Relaxed structures: P-3m1 La2O3(0001) on C2/c LaNbO4(22-1)

4 cells of La2O3(0001) on 1 of LaNbO4(22-1), with [1-100] along [1-10]; the film is strained by +2.1% and −1.6% in the plane and −0.1% along its normal. The learned potential PET-MAD placed the film on the substrate, for up to three pairs of terminations. DFT then relaxed up to 6 Å on each side of the interface, with the rest of the substrate held and the rest of the film rigid, and the same atoms of each slab alone.

The interface (36 La, 12 Nb and 84 O atoms), relaxed in r2SCAN+rVV10:
132
Lattice="6.8024 0 0 -0.2877 7.8739 0 0 0 50.4" pbc="T T F"
O 1.873 7.774 7.122
O 0.297 2.491 8.036
O 4.849 0.397 8.205
O 4.539 3.755 8.357
Nb 5.467 2.11 8.73
La 2.167 3.86 8.816
Nb 2.239 7.867 8.815
La 5.449 6.08 8.851
O 3.094 6.147 9.213
O 2.919 1.815 9.491
O 0.496 7.464 9.514
O 0.176 4.456 10.114
O 5.694 1.825 10.556
O 2.733 4.317 11.145
O 5.033 6.434 11.099
O 2.504 7.765 11.479
Nb 3.298 6.074 11.723
La 0.306 0.206 11.812
La 3.699 2.14 11.91
Nb 0.369 4.144 11.946
O 1.194 2.456 12.327
O 5.445 3.862 12.548
O 0.948 5.864 12.528
O 5.133 0.619 13.242
O 3.536 5.842 13.541
O 0.923 0.578 14.248
O 3.213 2.645 14.231
O 0.655 4.026 14.472
Nb 1.478 2.327 14.799
La 4.968 4.301 14.902
La 1.587 6.273 14.961
Nb 5.365 0.374 15.063
O 5.901 6.549 15.39
O 3.631 0.056 15.631
O 5.92 2.123 15.614
O 3.02 4.733 16.322
O 1.71 2.082 16.621
O 5.612 4.692 17.328
O 1.099 6.758 17.311
O 5.631 0.266 17.553
Nb 6.166 6.441 17.88
La 3.142 0.541 17.982
La 6.564 2.513 18.041
Nb 3.252 4.487 18.144
O 4.075 2.789 18.471
O 1.517 4.17 18.712
O 3.806 6.236 18.695
O 1.194 0.972 19.402
O 6.399 6.195 19.701
O 3.769 0.917 20.426
O 6.058 3.004 20.407
O 3.538 4.386 20.642
Nb 4.325 2.67 20.972
La 1.007 4.668 21.089
La 4.466 6.6 21.131
Nb 1.433 0.754 21.223
O 1.938 6.899 21.604
O 6.481 0.422 21.723
O 2.008 2.532 21.684
O 5.923 5.094 22.591
O 4.562 2.413 22.807
O 3.958 7.236 23.422
O 1.642 0.749 23.499
O 1.785 5.072 23.584
Nb 2.189 6.937 23.938
La 6.078 0.834 24.096
La 2.636 2.966 24.149
Nb 6.143 4.795 24.447
O 0.184 3.062 24.626
O 0.037 6.593 24.769
O 4.347 4.598 24.919
O 2.487 7.445 25.685
O 6.025 0.788 26.504
O 2.809 2.648 26.505
O 6.337 4.737 26.599
La 0.437 6.787 27.282
La 0.518 2.699 27.367
La 4.034 4.621 27.388
La 3.911 0.704 27.564
O 2.716 6.437 28.041
O 5.025 2.767 28.703
O 1.483 0.916 28.761
O 5.413 6.466 28.838
O 1.477 4.14 29.085
La 6.181 4.439 30.445
La 2.652 6.324 30.417
La 6.317 0.452 30.46
La 2.7 2.516 30.455
O 3.995 0.519 30.883
O 3.876 4.472 31.088
O 0.476 2.465 31.203
O 0.437 6.448 31.152
O 6.274 0.469 32.916
O 2.801 2.437 32.916
O 6.13 4.405 32.916
O 2.657 6.374 32.916
La 4.003 0.511 33.571
La 0.53 2.479 33.571
La 3.859 4.448 33.571
La 0.386 6.416 33.571
O 1.739 0.481 35.063
O 5.068 2.449 35.063
O 1.595 4.418 35.063
O 4.924 6.386 35.063
La 6.279 0.452 36.553
La 2.806 2.421 36.553
La 6.135 4.389 36.553
La 2.662 6.358 36.553
O 4.007 0.494 37.211
O 0.534 2.463 37.211
O 3.864 4.431 37.211
O 0.391 6.399 37.211
O 6.279 0.444 38.974
O 2.806 2.413 38.974
O 6.135 4.381 38.974
O 2.662 6.349 38.974
La 4.006 0.485 39.645
La 0.533 2.454 39.645
La 3.863 4.422 39.645
La 0.39 6.391 39.645
O 1.75 0.43 41.139
O 5.079 2.399 41.139
O 1.606 4.367 41.139
O 4.935 6.336 41.139
La 6.301 0.322 42.677
La 2.828 2.291 42.677
La 6.157 4.259 42.677
La 2.684 6.228 42.677
O 4.028 0.362 43.3
O 0.555 2.331 43.3
O 3.884 4.299 43.3
O 0.411 6.268 43.3

The strained slab of P-3m1 La2O3(0001) alone (24 La and 36 O atoms), relaxed in r2SCAN+rVV10:
60
Lattice="6.8024 0 0 -0.2877 7.8739 0 0 0 30.24" pbc="T T F"
O 6.254 0.569 6.936
O 2.782 2.539 6.932
O 6.11 4.507 6.95
O 2.634 6.475 6.945
La 3.985 0.602 7.541
La 0.516 2.567 7.542
La 3.84 4.537 7.544
La 0.365 6.51 7.546
O 1.721 0.53 9.047
O 5.05 2.483 9.054
O 1.588 4.447 9.055
O 4.907 6.432 9.052
La 6.267 0.466 10.538
La 2.795 2.433 10.537
La 6.127 4.4 10.537
La 2.655 6.368 10.538
O 3.995 0.5 11.194
O 0.522 2.47 11.194
O 3.855 4.439 11.193
O 0.381 6.407 11.188
O 6.268 0.449 12.979
O 2.795 2.417 12.979
O 6.124 4.385 12.979
O 2.651 6.354 12.979
La 3.997 0.491 13.634
La 0.524 2.459 13.634
La 3.853 4.428 13.634
La 0.38 6.396 13.634
O 1.733 0.461 15.126
O 5.062 2.429 15.126
O 1.589 4.398 15.126
O 4.918 6.366 15.126
La 6.273 0.432 16.617
La 2.8 2.401 16.617
La 6.129 4.369 16.617
La 2.656 6.338 16.617
O 4.002 0.474 17.274
O 0.528 2.443 17.274
O 3.858 4.411 17.274
O 0.385 6.38 17.274
O 6.273 0.424 19.037
O 2.8 2.393 19.037
O 6.129 4.361 19.037
O 2.656 6.329 19.037
La 4 0.465 19.708
La 0.527 2.434 19.708
La 3.857 4.402 19.708
La 0.384 6.371 19.708
O 1.744 0.41 21.202
O 5.073 2.379 21.202
O 1.6 4.347 21.202
O 4.929 6.316 21.202
La 6.295 0.302 22.74
La 2.822 2.271 22.74
La 6.151 4.239 22.74
La 2.678 6.208 22.74
O 4.022 0.342 23.363
O 0.549 2.311 23.363
O 3.878 4.279 23.363
O 0.405 6.248 23.363
